Relaxed structures: Pm-3m PbTiO3(110) on Pbca PdSe2(001)

3 cells of PbTiO3(110) on 2 of PdSe2(001), with [1-10] along [100]; the film is strained by +4.0% and +0.1% in the plane and −1.2% along its normal. The learned potential PET-MAD placed the film on the substrate, for up to three pairs of terminations. DFT then relaxed up to 6 Å on each side of the interface, with the rest of the substrate held and the rest of the film rigid, and the same atoms of each slab alone.

The interface (63 O, 21 Pb, 24 Pd, 48 Se and 21 Ti atoms), relaxed in r2SCAN+rVV10:
177
Lattice="5.7768 0 0 0 11.8019 0 0 0 56" pbc="T T F"
Se 3.528 2.279 7.153
Se 5.144 5.23 7.153
Se 3.528 8.18 7.153
Se 5.144 11.131 7.153
Pd 2.916 0.036 7.938
Pd 5.754 2.988 7.943
Pd 2.916 5.937 7.938
Pd 5.754 8.889 7.943
Se 0.643 0.716 8.597
Se 2.252 3.667 8.598
Se 0.643 6.617 8.597
Se 2.252 9.568 8.598
Se 3.531 0.692 10.964
Se 5.135 3.641 10.965
Se 3.531 6.592 10.964
Se 5.135 9.542 10.965
Pd 0 0 11.669
Pd 2.888 2.95 11.669
Pd 0 5.901 11.669
Pd 2.888 8.851 11.669
Se 0.646 2.25 12.391
Se 2.242 5.2 12.391
Se 0.646 8.151 12.391
Se 2.242 11.101 12.391
Se 3.534 2.25 14.82
Se 5.131 5.2 14.82
Se 3.534 8.151 14.82
Se 5.131 11.101 14.82
Pd 2.888 0 15.541
Pd 0 2.95 15.541
Pd 2.888 5.901 15.541
Pd 0 8.851 15.541
Se 0.646 0.701 16.263
Se 2.242 3.651 16.263
Se 0.646 6.601 16.263
Se 2.242 9.552 16.263
Se 3.534 0.701 18.692
Se 5.131 3.651 18.692
Se 3.534 6.601 18.692
Se 5.131 9.552 18.692
Pd 0 0 19.414
Pd 2.888 2.95 19.414
Pd 0 5.901 19.414
Pd 2.888 8.851 19.414
Se 0.646 2.25 20.136
Se 2.242 5.2 20.136
Se 0.646 8.151 20.136
Se 2.242 11.101 20.136
Se 3.534 2.25 22.564
Se 5.131 5.2 22.564
Se 3.534 8.151 22.564
Se 5.131 11.101 22.564
Pd 2.888 0 23.286
Pd 0 2.95 23.286
Pd 2.888 5.901 23.286
Pd 0 8.851 23.286
Se 0.644 0.702 24.002
Se 2.243 3.652 24.009
Se 0.645 6.598 24.01
Se 2.244 9.55 24
Se 3.501 0.717 26.321
Se 5.123 9.495 26.35
Se 5.124 3.651 26.513
Se 3.502 6.532 26.541
Pd 5.755 11.769 26.987
Pd 2.883 8.81 27.081
Pd 2.89 2.924 27.185
Pd 5.753 5.876 27.255
Se 2.21 11.075 27.701
Se 0.668 2.173 27.84
Se 0.662 8.159 27.838
Se 2.188 5.141 27.983
O 3.809 1.369 29.604
O 3.933 9.414 29.641
O 4.586 5.397 29.973
Pb 5.079 11.332 30.097
O 2.572 3.514 30.936
O 2.569 7.294 30.901
Pb 0.122 3.499 31.032
Ti 3.139 5.411 30.954
Pb 0.134 7.323 31.038
Ti 2.938 1.535 31.132
Ti 2.972 9.289 31.129
O 2.927 11.283 31.252
O 1.217 1.475 32.24
O 0.995 5.403 32.168
O 1.228 9.305 32.255
O 4.207 1.611 32.405
O 4.206 9.168 32.43
O 4.024 5.409 32.553
Ti 0.082 1.427 33.677
O 5.601 3.442 33.738
Ti 0.088 9.37 33.682
O 5.54 11.298 33.741
Pb 3.092 3.445 33.834
Ti 0.027 5.402 33.764
Pb 3.088 7.362 33.837
O 5.606 7.351 33.766
Pb 3.088 11.3 33.767
O 1.296 1.452 35.103
O 4.16 1.484 35.116
O 1.363 5.392 35.087
O 1.298 9.347 35.111
O 4.162 9.315 35.125
O 4.232 5.392 35.169
Ti 2.827 1.463 36.499
O 2.824 3.43 36.501
Pb 5.72 3.427 36.498
Ti 2.827 5.397 36.499
O 2.824 7.364 36.501
Pb 5.72 7.361 36.498
Ti 2.827 9.331 36.499
O 2.824 11.298 36.501
Pb 5.72 11.295 36.498
O 1.383 1.468 37.872
O 4.275 1.462 37.871
O 1.383 5.402 37.872
O 4.275 5.396 37.871
O 1.383 9.336 37.872
O 4.275 9.33 37.871
Ti 5.716 1.463 39.246
Pb 2.831 3.427 39.244
O 5.713 3.43 39.247
Ti 5.716 5.397 39.246
Pb 2.831 7.361 39.244
O 5.713 7.364 39.247
Ti 5.716 9.331 39.246
Pb 2.831 11.295 39.244
O 5.713 11.298 39.247
O 1.386 1.462 40.617
O 4.271 1.468 40.618
O 1.386 5.396 40.617
O 4.271 5.402 40.618
O 1.386 9.33 40.617
O 4.271 9.336 40.618
Ti 2.827 1.463 41.992
O 2.824 3.43 41.993
Pb 5.72 3.427 41.99
Ti 2.827 5.397 41.992
O 2.824 7.364 41.993
Pb 5.72 7.361 41.99
Ti 2.827 9.331 41.992
O 2.824 11.298 41.993
Pb 5.72 11.295 41.99
O 1.383 1.468 43.364
O 4.275 1.462 43.364
O 1.383 5.402 43.364
O 4.275 5.396 43.364
O 1.383 9.336 43.364
O 4.275 9.33 43.364
Pb 3.238 3.431 44.582
Pb 3.238 7.365 44.582
Pb 3.238 11.299 44.582
O 5.678 3.432 44.689
O 5.678 7.366 44.689
O 5.678 11.3 44.689
Ti 0.184 1.463 44.837
Ti 0.184 5.397 44.837
Ti 0.184 9.331 44.837
O 4.273 1.466 46.051
O 4.273 5.4 46.051
O 4.273 9.334 46.051
O 1.307 1.463 46.271
O 1.307 5.397 46.271
O 1.307 9.331 46.271
Ti 2.962 1.471 47.267
Ti 2.962 5.405 47.267
Ti 2.962 9.339 47.267
O 2.934 3.431 47.431
O 2.934 7.365 47.431
O 2.934 11.299 47.431
Pb 5.107 3.433 48.278
Pb 5.107 7.367 48.278
Pb 5.107 11.3 48.278
O 4.014 1.463 48.839
O 4.014 5.397 48.839
O 4.014 9.331 48.839

The strained slab of Pm-3m PbTiO3(110) alone (63 O, 21 Pb and 21 Ti atoms), relaxed in r2SCAN+rVV10:
105
Lattice="5.7768 0 0 0 11.8019 0 0 0 33.6" pbc="T T F"
O 3.969 1.388 7.242
O 3.401 9.537 7.156
O 4.522 5.359 7.634
Pb 4.885 11.146 7.654
Pb 0.095 3.407 8.507
O 2.519 3.505 8.457
Ti 3.093 5.316 8.638
O 2.526 7.21 8.578
Ti 3.014 1.517 8.717
Pb 0.037 7.196 8.693
Ti 2.816 9.119 8.752
O 2.97 11.428 8.948
O 0.907 5.307 9.757
O 1.196 9.357 9.842
O 1.259 1.556 9.935
O 4.189 9.196 9.926
O 4.27 1.795 10.011
O 3.978 5.318 10.22
Ti 0.059 1.412 11.287
O 5.573 7.36 11.254
Ti 0.031 9.345 11.269
O 5.489 11.307 11.327
Ti 5.753 5.321 11.394
Pb 3.032 11.264 11.365
Pb 3.005 3.352 11.469
O 5.601 3.456 11.52
Pb 3.059 7.318 11.505
O 4.084 1.47 12.726
O 1.343 5.444 12.7
O 1.237 9.329 12.707
O 4.11 9.287 12.71
O 1.236 1.43 12.764
O 4.215 5.465 12.808
Ti 2.78 1.454 14.121
O 2.777 3.421 14.122
Pb 5.672 3.418 14.119
Ti 2.78 5.388 14.121
O 2.777 7.355 14.122
Pb 5.672 7.352 14.119
Ti 2.78 9.322 14.121
O 2.777 11.289 14.122
Pb 5.672 11.286 14.119
O 1.336 1.459 15.493
O 4.227 1.454 15.492
O 1.336 5.393 15.493
O 4.227 5.388 15.492
O 1.336 9.327 15.493
O 4.227 9.322 15.492
Ti 5.668 1.454 16.867
Pb 2.784 3.418 16.866
O 5.665 3.421 16.868
Ti 5.668 5.388 16.867
Pb 2.784 7.352 16.866
O 5.665 7.355 16.868
Ti 5.668 9.322 16.867
Pb 2.784 11.286 16.866
O 5.665 11.289 16.868
O 1.339 1.454 18.239
O 4.224 1.459 18.239
O 1.339 5.388 18.239
O 4.224 5.393 18.239
O 1.339 9.322 18.239
O 4.224 9.327 18.239
Ti 2.78 1.454 19.613
O 2.777 3.421 19.615
Pb 5.672 3.418 19.612
Ti 2.78 5.388 19.613
O 2.777 7.355 19.615
Pb 5.672 7.352 19.612
Ti 2.78 9.322 19.613
O 2.777 11.289 19.615
Pb 5.672 11.286 19.612
O 1.336 1.459 20.985
O 4.227 1.454 20.985
O 1.336 5.393 20.985
O 4.227 5.388 20.985
O 1.336 9.327 20.985
O 4.227 9.322 20.985
Pb 3.191 3.422 22.204
Pb 3.191 7.356 22.204
Pb 3.191 11.29 22.204
O 5.63 3.424 22.31
O 5.63 7.357 22.31
O 5.63 11.291 22.31
Ti 0.136 1.454 22.459
Ti 0.136 5.388 22.459
Ti 0.136 9.322 22.459
O 4.226 1.457 23.672
O 4.226 5.391 23.672
O 4.226 9.325 23.672
O 1.259 1.454 23.892
O 1.259 5.388 23.892
O 1.259 9.322 23.892
Ti 2.914 1.462 24.888
Ti 2.914 5.396 24.888
Ti 2.914 9.33 24.888
O 2.887 3.422 25.052
O 2.887 7.356 25.052
O 2.887 11.29 25.052
Pb 5.06 3.424 25.899
Pb 5.06 7.358 25.899
Pb 5.06 11.292 25.899
O 3.967 1.455 26.46
O 3.967 5.389 26.46
O 3.967 9.323 26.46
